Relaxed structures: P6222 TaGe2(0001) on P63/mmc Os(0001)

1 cell of TaGe2(0001) on 3 of Os(0001), with [2-1-10] along [1-100]; the film is strained by −4.5% and −4.5% in the plane and +2.3% along its normal. The learned potential PET-MAD placed the film on the substrate, for up to three pairs of terminations. DFT then relaxed up to 6 Å on each side of the interface, with the rest of the substrate held and the rest of the film rigid, and the same atoms of each slab alone.

The interface (12 Ge, 18 Os and 6 Ta atoms), relaxed in r2SCAN+rVV10:
36
Lattice="0 4.7258 0 -4.0927 -2.3629 0 0 0 38.4" pbc="T T F"
Os -4.089 -0.785 6.949
Os -1.361 -0.785 6.949
Os -2.725 1.578 6.949
Os -2.725 -1.574 9.037
Os -4.09 0.789 9.037
Os -1.361 0.789 9.037
Os -4.092 -0.787 11.217
Os -1.364 -0.787 11.217
Os -2.728 1.576 11.217
Os -2.73 -1.572 13.404
Os -1.365 0.792 13.408
Os -0.003 3.156 13.403
Os -4.09 -0.782 15.547
Os -1.365 -0.785 15.533
Os -2.73 1.58 15.535
Os -2.767 -1.544 17.661
Os -4.091 0.754 17.669
Os -1.338 0.813 17.661
Ge -2.751 1.529 19.785
Ge -1.4 3.884 19.786
Ta -0.057 1.5 20.084
Ta -2.101 0.323 22.161
Ge -3.417 2.675 22.276
Ge -0.766 2.706 22.271
Ge -2.766 -0.862 24.523
Ge -1.408 1.516 24.528
Ta -0.042 3.871 24.569
Ge -2.753 1.537 26.842
Ta -0.039 1.511 26.84
Ge -1.415 3.846 26.845
Ta -2.083 0.327 29.09
Ge -3.408 2.713 29.137
Ge -0.756 2.665 29.146
Ta -0.033 3.878 31.298
Ge -2.752 -0.813 31.542
Ge -1.415 1.48 31.545

The strained slab of P6222 TaGe2(0001) alone (12 Ge and 6 Ta atoms), relaxed in r2SCAN+rVV10:
18
Lattice="0 4.7258 0 -4.0927 -2.3629 0 0 0 25.6" pbc="T T F"
Ge -1.48 -0.754 6.838
Ge -2.706 1.441 6.837
Ta -0.047 1.526 7.226
Ge -3.411 2.669 9.331
Ge -0.775 2.746 9.331
Ta -2.093 0.345 9.371
Ge -2.776 -0.863 11.627
Ge -1.41 1.553 11.626
Ta -0.047 3.889 11.675
Ta -0.047 1.526 13.941
Ge -2.762 1.553 13.943
Ge -1.424 3.861 13.945
Ta -2.091 0.342 16.191
Ge -3.416 2.728 16.238
Ge -0.765 2.681 16.247
Ta -0.042 3.894 18.399
Ge -2.761 -0.797 18.643
Ge -1.423 1.496 18.646
